Relaxed point defects in GaSi31Ni16 (I-43m)

Each is one defect in a periodic cell, named by the atoms that it adds and removes. Nearby atoms may have rearranged, and its site needn't be the most stable one. Unless it was free, the lattice is the bulk crystal's, which may come from another functional.

One interstitial H atom (GaHNi16Si31), relaxed in r2SCAN with the lattice free:
49
Lattice="-5.4526 -5.4513 -5.2995 5.4494 -5.4497 -5.298 5.4509 -5.4519 5.3017" pbc="T T T"
Ni -1.324 -9.574 -6.658
Ni 1.356 -12.256 -6.644
Ni -4.039 -6.84 -6.625
Ga 5.352 -16.229 -5.29
Si 5.429 -13.595 -5.314
Si 2.708 -10.905 -5.31
Si 5.427 -10.92 -5.312
Si 5.358 -8.264 -5.287
Si -2.647 -8.24 -5.327
Si 0.006 -8.184 -5.319
Si 2.691 -8.185 -5.317
Ni 4.065 -12.258 -3.967
Ni 1.349 -9.548 -3.976
Ni 4.017 -6.852 -3.968
Ni -1.363 -6.802 -4.02
Si 5.456 -13.618 -2.663
Si 5.453 -10.895 -2.669
Si -0.01 -8.156 -2.676
Si 5.455 -8.161 -2.677
Si -2.739 -5.453 -2.681
Si -0.009 -5.453 -2.671
Si 2.714 -5.455 -2.661
Si 5.46 -5.46 -2.684
Si 2.744 -2.75 -2.658
Si 2.727 -10.883 -2.648
Si 2.697 -8.182 -2.647
Ni -1.436 -9.465 -1.405
Ni 4.121 -9.506 -1.354
Ni -1.39 -4.114 -1.352
Ni 6.802 -12.25 -1.329
Ni 1.347 -6.805 -1.329
Si 5.455 -10.878 -0.014
Si 8.15 -10.884 -0.017
Si 2.782 -10.833 -0.018
Si 2.741 -8.153 -0.019
Si 5.457 -8.159 -0.009
Si 8.157 -8.16 -0.012
Si 2.737 -5.459 -0.023
Si 5.458 -5.46 -0.009
H 1.063 -1.418 0.124
Ni 1.407 -9.479 1.327
Ni 6.804 -9.525 1.329
Ni 4.094 -6.805 1.323
Ni 1.357 -4.098 1.275
Si 2.731 -8.154 2.65
Si 2.706 -5.441 2.624
Si 2.691 -2.692 2.595
Si 5.442 -8.173 2.655
Si 5.44 -5.443 2.652
